Relaxed surfaces of Fr2NaBiBr6 (Fm-3m)

Miller indices refer to the conventional cell with roughly a = 11.4 Å. A slab's termination, or an adsorbate's site, needn't be the most stable one. Unless it was free, the lattice is the bulk crystal's, which may come from another functional.

A (110) slab (3 Bi, 18 Br, 6 Fr and 3 Na atoms), relaxed in r2SCAN:
30
Lattice="8.1389 0 0 0 11.5101 0 0 0 28.8741" pbc="T T F"
Br 1.976 0 8.394
Br 6.162 0 8.394
Bi 4.069 0 10.153
Br 4.069 2.912 10.306
Br 4.069 8.598 10.306
Na 4.069 5.755 10.517
Fr 0 2.515 10.582
Fr 0 8.995 10.582
Br 2.082 0 12.427
Br 6.057 0 12.427
Br 1.953 5.755 12.356
Br 6.186 5.755 12.356
Na 0 0 14.437
Fr 4.069 2.706 14.437
Br 0 2.914 14.437
Bi 0 5.755 14.437
Br 0 8.596 14.437
Fr 4.069 8.804 14.437
Br 2.082 0 16.447
Br 6.057 0 16.447
Br 1.953 5.755 16.518
Br 6.186 5.755 16.518
Fr 0 2.515 18.292
Fr 0 8.995 18.292
Na 4.069 5.755 18.357
Br 4.069 2.912 18.568
Br 4.069 8.598 18.568
Bi 4.069 0 18.721
Br 1.976 0 20.481
Br 6.162 0 20.481

A (110) slab (3 Bi, 18 Br, 6 Fr and 3 Na atoms), relaxed in r2SCAN with the first 10 atoms held:
30
Lattice="8.1389 0 0 0 11.5101 0 0 0 26.8907" pbc="T T F"
Bi 4.069 0 12.419
Fr 0 2.878 12.419
Br 4.069 2.853 12.419
Na 4.069 5.755 12.419
Fr 0 8.633 12.419
Br 4.069 8.657 12.419
Br 2.052 0 14.437
Br 6.087 0 14.437
Br 2.018 5.755 14.471
Br 6.121 5.755 14.471
Br 0 2.881 7.504
Br 0 8.629 7.504
Bi 0 5.755 7.821
Na 0 0 8.31
Fr 4.069 2.939 8.809
Fr 4.069 8.571 8.809
Br 2.128 0 10.025
Br 6.011 0 10.025
Br 1.851 5.755 10.057
Br 6.288 5.755 10.057
Br 0 2.856 16.308
Br 0 8.654 16.308
Bi 0 5.755 16.735
Fr 4.069 3.087 16.763
Fr 4.069 8.423 16.763
Na 0 0 17.226
Br 2.641 0 18.456
Br 5.498 0 18.456
Br 2.033 5.755 18.535
Br 6.106 5.755 18.535

A (100) slab (3 Bi, 18 Br, 6 Fr and 3 Na atoms), relaxed in r2SCAN with the first 10 atoms held:
30
Lattice="8.1389 0 0 0 8.1389 0 0 0 31.1119" pbc="T T F"
Bi 0 0 14.105
Br 2.018 2.018 14.105
Br 6.121 2.018 14.105
Na 4.069 4.069 14.105
Br 2.018 6.121 14.105
Br 6.121 6.121 14.105
Br 0 0 16.958
Fr 4.069 0 16.983
Fr 0 4.069 16.983
Br 4.069 4.069 17.007
Na 0 0 8.355
Bi 4.069 4.069 8.43
Br 2.068 2.068 8.497
Br 6.071 2.068 8.497
Br 2.068 6.071 8.497
Br 6.071 6.071 8.497
Br 4.069 4.069 11.12
Fr 4.069 0 11.159
Fr 0 4.069 11.159
Br 0 0 11.269
Br 2.053 2.053 19.805
Br 6.086 2.053 19.805
Br 2.053 6.086 19.805
Br 6.086 6.086 19.805
Bi 4.069 4.069 19.868
Na 0 0 20.105
Fr 4.069 0 22.391
Fr 0 4.069 22.391
Br 4.069 4.069 22.733
Br 0 0 22.904

A (111) slab (4 Bi, 24 Br, 8 Fr and 4 Na atoms), relaxed in r2SCAN:
40
Lattice="8.1389 0 0 0 14.097 0 0 0 29.9907" pbc="T T F"
Na 0 0.07 8.812
Br 2.119 1.562 9.579
Br 6.02 1.562 9.579
Br 0 11.756 10.023
Br 2.027 8.212 10.088
Br 6.112 8.212 10.088
Fr 0 4.836 10.285
Br 4.069 4.925 10.259
Fr 4.069 11.453 10.427
Bi 4.069 2.483 11.496
Bi 0 9.303 11.626
Br 4.069 14.056 13.093
Br 2.024 3.371 13.283
Br 6.115 3.371 13.283
Br 0 7.038 13.324
Fr 4.069 7.124 13.393
Br 1.995 10.547 13.419
Br 6.144 10.547 13.419
Fr 0 14.007 13.506
Na 0 4.617 15.032
Na 4.069 11.829 14.959
Fr 4.069 2.44 16.485
Br 2.075 5.899 16.572
Br 6.064 5.899 16.572
Fr 0 9.322 16.597
Br 4.069 9.408 16.667
Br 2.046 13.075 16.708
Br 6.093 13.075 16.708
Br 0 2.39 16.898
Bi 4.069 7.144 18.365
Bi 0 13.963 18.495
Fr 0 4.994 19.564
Br 0 11.522 19.732
Fr 4.069 11.611 19.706
Br 2.043 8.234 19.903
Br 6.096 8.234 19.903
Br 4.069 4.69 19.968
Br 1.951 0.788 20.412
Br 6.188 0.788 20.412
Na 4.069 2.28 21.178

A (210) slab (4 Bi, 24 Br, 8 Fr and 4 Na atoms), relaxed in r2SCAN with the first 20 atoms held:
40
Lattice="11.5101 0 0 -5.7551 12.8687 0 0 0 28.2494" pbc="T T F"
Br 0 5.126 12.178
Br 5.755 5.169 12.2
Fr -2.878 11.582 12.189
Fr 2.878 11.582 12.189
Br 0 1.298 13.454
Br 5.755 1.276 13.497
Br -2.902 7.721 13.476
Na 0 7.721 13.476
Br 2.902 7.721 13.476
Bi 5.755 7.721 13.476
Fr 2.878 3.861 14.763
Fr 8.633 3.861 14.763
Br 0 10.317 14.774
Br 5.755 10.273 14.752
Na 0 0 16.05
Br 2.902 0 16.05
Bi 5.755 0 16.05
Br 8.608 0 16.05
Br 5.755 6.445 16.028
Br 0 6.424 16.071
Br 0 4.063 8.42
Br 5.755 12.819 9.682
Fr -2.573 6.479 10.005
Fr 2.573 6.479 10.005
Bi 0 2.476 10.738
Br 2.912 2.569 10.798
Br 8.598 2.569 10.798
Br 5.755 8.909 10.9
Br 0 9.082 10.867
Na 5.755 2.597 11.066
Br 5.755 2.627 17.094
Br 0 2.76 17.228
Fr -2.626 9.097 17.157
Fr 2.626 9.097 17.157
Na 5.755 4.976 18.498
Bi 0 5.331 18.548
Br 0 11.532 18.483
Br 2.867 5.452 18.552
Br 8.643 5.452 18.552
Br 0 7.848 19.67
